Relaxed surfaces of W4Mo5Se20S10 (C2)

Miller indices refer to the conventional cell with roughly a = 9.5 Å, b = 16.5 Å, c = 11.4 Å, beta = 90.3°. A slab's termination, or an adsorbate's site, needn't be the most stable one. Unless it was free, the lattice is the bulk crystal's, which may come from another functional.

A (001) slab (5 Mo, 10 S, 20 Se and 4 W atoms), relaxed in r2SCAN+rVV10 with the first 9 atoms held:
39
Lattice="9.4921 0 0 -4.7046 8.2441 0 0 0 22.8109" pbc="T T F"
Se 1.258 1.113 12
Se 6.009 3.849 12.005
Se -1.882 6.605 12.035
Se 1.294 6.595 12.002
S 4.422 1.118 12.199
S 7.603 1.113 12.181
S -0.319 3.843 12.221
S 2.851 3.874 12.185
S 4.433 6.595 12.222
Se 0.244 5.89 7.123
Se -3.369 7.905 7.139
Se 7.266 1.795 7.196
Se 3.791 3.846 7.248
Se 0.899 1.826 7.981
Se -0.28 8.018 8.024
Se 6.902 3.931 8.125
Se 3.304 5.972 8.174
Se 2.968 2.462 8.943
Se -0.452 4.576 8.93
Se 6.471 0.478 8.967
Se 5.394 6.694 9.01
Mo 2.834 0.203 13.74
W 6.014 0.199 13.731
W 9.161 0.193 13.741
Mo 1.28 2.943 13.742
W 4.415 2.949 13.738
W 7.592 2.923 13.746
Mo -0.294 5.682 13.74
Mo 6.016 5.681 13.745
Mo 2.859 5.677 13.752
S 1.251 1.111 15.273
S 7.587 1.103 15.302
S 6.009 3.844 15.276
S 2.853 3.853 15.308
S 1.286 6.617 15.272
Se -1.88 6.606 15.445
Se 4.429 1.116 15.468
Se -0.308 3.845 15.474
Se 4.438 6.606 15.481

A (001) slab (10 Mo, 20 S, 40 Se and 8 W atoms), relaxed in r2SCAN+rVV10 with the first 48 atoms held:
78
Lattice="9.4921 0 0 -4.7046 8.2441 0 0 0 33.6186" pbc="T T F"
Se 1.258 1.113 12
Se 6.009 3.849 12.005
Se -1.882 6.605 12.035
Se 1.294 6.595 12.002
S 4.422 1.118 12.199
S 7.603 1.113 12.181
S -0.319 3.843 12.221
S 2.851 3.874 12.185
S 4.433 6.595 12.222
Mo 2.835 0.202 13.718
W 6.013 0.2 13.709
W 9.165 0.19 13.721
Mo 1.278 2.947 13.711
W 4.413 2.95 13.721
W 7.594 2.922 13.733
Mo -0.295 5.683 13.721
Mo 2.861 5.674 13.73
Mo 6.017 5.681 13.723
S 1.257 1.125 15.219
S 6.008 3.849 15.242
S 1.292 6.617 15.221
S 7.59 1.089 15.261
S 2.836 3.848 15.256
Se 4.423 1.117 15.436
Se -0.299 3.851 15.439
Se -1.882 6.605 15.406
Se 4.445 6.6 15.441
Se 7.652 2.454 18.178
Se 4.145 4.456 18.227
Se 1.733 0.292 18.274
Se 0.596 6.421 18.311
Se 4.907 0.346 19.124
Se 1.299 2.441 19.124
Se -2.322 4.544 19.124
Se 3.671 6.576 19.124
Se 6.986 1.079 19.938
Se 3.381 3.13 19.974
Se -3.745 7.215 20.021
Se -0.267 5.161 20.071
Se 3.997 0.384 22.813
Se -0.718 3.13 22.809
Se 5.598 3.14 22.843
Se 4.034 5.892 22.808
S 0.839 0.409 22.993
S 7.161 0.378 23.028
S 2.421 3.13 23.03
S -2.295 5.898 23.006
S 0.887 5.892 22.988
Se 0.228 5.89 7.124
Se -3.391 7.905 7.137
Se 7.246 1.793 7.202
Se 3.773 3.847 7.254
Se 0.878 1.827 7.979
Se -0.3 8.017 8.024
Se 6.885 3.931 8.129
Se 3.286 5.972 8.181
Se 2.947 2.459 8.945
Se -0.468 4.575 8.931
Se 6.447 0.478 8.974
Se 5.378 6.696 9.012
Mo 7.186 2.217 24.549
W -0.702 4.979 24.538
Mo 5.61 4.982 24.549
W -2.302 7.728 24.547
Mo 0.847 2.212 24.563
Mo 4.003 2.217 24.554
W 2.444 4.972 24.551
W 0.876 7.702 24.555
Mo 4.057 7.723 24.551
S 0.841 0.388 26.117
S 3.996 0.379 26.084
S -0.727 3.153 26.08
S 0.87 5.882 26.112
S 4.027 5.891 26.082
Se 7.172 0.381 26.282
Se 2.426 3.142 26.29
Se 5.6 3.141 26.254
Se -2.287 5.896 26.277
